Relaxed structures: P-3m1 ZrTe2(0001) on P63/mmc Mg(0001)

12 cells of ZrTe2(0001) on 19 of Mg(0001), with [1-100] along [7-810]; the film is strained by −0.9% and −0.9% in the plane and +0.8% along its normal. The learned potential PET-MAD placed the film on the substrate, for up to three pairs of terminations. DFT then relaxed up to 6 Å on each side of the interface, with the rest of the substrate held and the rest of the film rigid, and the same atoms of each slab alone.

The interface (95 Mg, 48 Te and 24 Zr atoms), relaxed in r2SCAN+rVV10:
167
Lattice="-1.5709 -13.6042 0 10.9962 -8.1625 0 0 0 38.4" pbc="T T F"
Mg 6.284 -18.139 7.497
Mg 9.425 -18.139 7.497
Mg 1.571 -15.418 7.497
Mg 4.713 -15.418 7.497
Mg 7.855 -15.418 7.497
Mg 0 -12.697 7.497
Mg 3.142 -12.697 7.497
Mg 6.284 -12.697 7.497
Mg 9.425 -12.697 7.497
Mg 1.571 -9.976 7.497
Mg 4.713 -9.976 7.497
Mg 7.855 -9.976 7.497
Mg 0 -7.255 7.497
Mg 3.142 -7.255 7.497
Mg 6.284 -7.255 7.497
Mg 9.425 -7.255 7.497
Mg 1.571 -4.534 7.497
Mg 4.713 -4.534 7.497
Mg 0 -1.814 7.497
Mg 9.427 -19.954 10.113
Mg 4.714 -17.233 10.113
Mg 7.856 -17.233 10.113
Mg 0.001 -14.512 10.113
Mg 3.143 -14.512 10.113
Mg 6.285 -14.512 10.113
Mg 9.427 -14.512 10.113
Mg 1.572 -11.791 10.113
Mg 4.714 -11.791 10.113
Mg 7.856 -11.791 10.113
Mg 0.001 -9.07 10.113
Mg 3.143 -9.07 10.113
Mg 6.285 -9.071 10.113
Mg 9.427 -9.071 10.113
Mg 1.572 -6.35 10.113
Mg 4.714 -6.35 10.113
Mg 7.856 -6.35 10.113
Mg 0.001 -3.629 10.113
Mg 3.143 -3.629 10.113
Mg 6.283 -18.139 12.71
Mg 9.425 -18.139 12.71
Mg 1.571 -15.418 12.71
Mg 4.713 -15.418 12.71
Mg 7.854 -15.418 12.71
Mg 0 -12.697 12.71
Mg 3.142 -12.697 12.71
Mg 6.283 -12.697 12.71
Mg 9.425 -12.697 12.71
Mg 1.571 -9.976 12.71
Mg 4.713 -9.976 12.71
Mg 7.854 -9.976 12.71
Mg 0 -7.256 12.71
Mg 3.142 -7.256 12.71
Mg 6.283 -7.256 12.71
Mg 9.425 -7.256 12.71
Mg 1.571 -4.535 12.71
Mg 4.713 -4.535 12.71
Mg 0 -1.814 12.71
Mg 9.425 -19.961 15.282
Mg 4.708 -17.239 15.292
Mg 7.859 -17.236 15.271
Mg 0.004 -14.507 15.287
Mg 3.137 -14.5 15.284
Mg 6.283 -14.502 15.272
Mg 9.441 -14.505 15.268
Mg 1.572 -11.779 15.309
Mg 4.706 -11.768 15.316
Mg 7.857 -11.773 15.287
Mg 0.02 -9.069 15.292
Mg 9.426 -9.072 15.302
Mg 7.85 -6.363 15.315
Mg 1.597 -6.343 15.325
Mg 0.018 -3.623 15.284
Mg 3.15 -3.627 15.309
Mg 3.15 -9.059 15.371
Mg 6.281 -9.062 15.359
Mg 4.715 -6.356 15.368
Mg 6.289 -18.14 17.826
Mg 9.414 -18.146 17.812
Mg 4.714 -15.414 17.812
Mg 7.852 -15.421 17.801
Mg 6.284 -12.707 17.823
Mg 9.428 -12.703 17.811
Mg -0.013 -7.254 17.826
Mg 1.575 -15.412 17.864
Mg -0.017 -12.704 17.873
Mg 3.137 -12.706 17.872
Mg 1.552 -9.98 17.935
Mg 7.861 -10 17.912
Mg 9.428 -7.267 17.885
Mg 1.569 -4.527 17.902
Mg 4.726 -4.524 17.911
Mg 0.004 -1.825 17.869
Mg 4.716 -9.995 17.984
Mg 3.131 -7.253 18.027
Mg 6.295 -7.252 17.994
Te 0.071 -14.573 20.478
Te 2.448 -11.393 20.523
Te 8.694 -8.666 20.521
Te 4.786 -8.223 20.523
Te 3.209 -4.615 20.523
Te 9.488 -19.08 20.574
Te 5.568 -18.637 20.598
Te 4.026 -15.034 20.601
Te 10.262 -12.329 20.578
Te 6.364 -11.864 20.599
Te 0.846 -7.78 20.572
Te 7.921 -15.48 20.668
Zr 9.235 -21.372 22.359
Zr 3.711 -17.304 22.413
Zr 10.027 -14.571 22.446
Zr 2.159 -13.673 22.367
Zr 8.453 -10.927 22.404
Zr 4.523 -10.497 22.391
Zr 0.605 -10.053 22.396
Zr 6.878 -7.313 22.391
Zr 2.937 -6.869 22.383
Zr 1.371 -3.238 22.362
Zr 7.664 -17.758 22.454
Zr 6.084 -14.116 22.463
Te 1.881 -15.924 24.142
Te 0.324 -12.324 24.135
Te 10.56 -10.031 24.135
Te 7.405 -20.053 24.164
Te 9.776 -16.857 24.187
Te 5.807 -16.401 24.194
Te 8.196 -13.191 24.192
Te 4.222 -12.746 24.169
Te 6.608 -9.581 24.154
Te 2.691 -9.13 24.151
Te 5.035 -5.973 24.154
Te 1.143 -5.485 24.163
Te 9.495 -19.11 27.347
Te 5.568 -18.657 27.347
Te 7.924 -15.482 27.347
Te 3.997 -15.029 27.347
Te 0.07 -14.575 27.347
Te 10.281 -12.308 27.347
Te 6.353 -11.854 27.347
Te 2.426 -11.401 27.347
Te 8.71 -8.68 27.347
Te 4.782 -8.227 27.347
Te 0.855 -7.773 27.347
Te 3.212 -4.599 27.347
Zr 9.229 -21.379 29.127
Zr 7.658 -17.751 29.127
Zr 3.731 -17.298 29.127
Zr 10.014 -14.577 29.127
Zr 6.087 -14.123 29.127
Zr 2.16 -13.67 29.127
Zr 8.443 -10.949 29.127
Zr 4.516 -10.496 29.127
Zr 0.589 -10.042 29.127
Zr 6.872 -7.321 29.127
Zr 2.945 -6.868 29.127
Zr 1.374 -3.24 29.127
Te 7.402 -20.019 30.911
Te 9.759 -16.844 30.911
Te 5.831 -16.391 30.911
Te 1.904 -15.937 30.911
Te 8.188 -13.216 30.911
Te 4.261 -12.763 30.911
Te 0.333 -12.31 30.911
Te 10.544 -10.042 30.911
Te 6.617 -9.589 30.911
Te 2.69 -9.135 30.911
Te 5.046 -5.961 30.911
Te 1.119 -5.508 30.911

The strained slab of P-3m1 ZrTe2(0001) alone (48 Te and 24 Zr atoms), relaxed in r2SCAN+rVV10:
72
Lattice="-1.5709 -13.6042 0 10.9962 -8.1625 0 0 0 24" pbc="T T F"
Te 9.496 -19.111 6.805
Te 5.569 -18.657 6.805
Te 7.925 -15.484 6.805
Te 3.998 -15.03 6.805
Te 0.071 -14.576 6.804
Te 10.281 -12.31 6.805
Te 6.354 -11.856 6.805
Te 2.427 -11.402 6.805
Te 8.71 -8.682 6.804
Te 4.783 -8.229 6.804
Te 0.856 -7.775 6.805
Te 3.212 -4.6 6.804
Zr 9.233 -21.382 8.589
Zr 7.664 -17.755 8.59
Zr 3.735 -17.301 8.589
Zr 10.019 -14.581 8.591
Zr 6.093 -14.127 8.59
Zr 2.166 -13.673 8.591
Zr 8.449 -10.952 8.589
Zr 4.523 -10.498 8.59
Zr 0.596 -10.047 8.59
Zr 6.877 -7.323 8.589
Zr 2.949 -6.87 8.589
Zr 1.378 -3.242 8.59
Te 7.403 -20.017 10.37
Te 9.759 -16.843 10.37
Te 5.832 -16.389 10.37
Te 1.905 -15.936 10.371
Te 8.189 -13.215 10.37
Te 4.261 -12.762 10.37
Te 0.334 -12.308 10.37
Te 10.545 -10.04 10.37
Te 6.618 -9.587 10.37
Te 2.691 -9.133 10.37
Te 5.047 -5.959 10.37
Te 1.119 -5.505 10.37
Te 9.507 -19.11 13.631
Te 5.579 -18.657 13.631
Te 7.936 -15.482 13.631
Te 4.009 -15.029 13.631
Te 0.081 -14.575 13.631
Te 10.292 -12.308 13.631
Te 6.365 -11.854 13.631
Te 2.438 -11.401 13.631
Te 8.721 -8.68 13.631
Te 4.794 -8.227 13.631
Te 0.867 -7.773 13.631
Te 3.223 -4.599 13.631
Zr 9.24 -21.379 15.412
Zr 7.669 -17.751 15.412
Zr 3.742 -17.297 15.412
Zr 10.025 -14.577 15.412
Zr 6.098 -14.123 15.412
Zr 2.171 -13.67 15.412
Zr 8.455 -10.949 15.412
Zr 4.527 -10.495 15.412
Zr 0.6 -10.042 15.412
Zr 6.884 -7.321 15.412
Zr 2.956 -6.868 15.412
Zr 1.386 -3.24 15.412
Te 7.414 -20.018 17.196
Te 9.77 -16.844 17.196
Te 5.843 -16.391 17.196
Te 1.916 -15.937 17.196
Te 8.199 -13.216 17.196
Te 4.272 -12.763 17.196
Te 0.345 -12.309 17.196
Te 10.555 -10.042 17.196
Te 6.628 -9.589 17.196
Te 2.701 -9.135 17.196
Te 5.057 -5.961 17.196
Te 1.13 -5.507 17.196
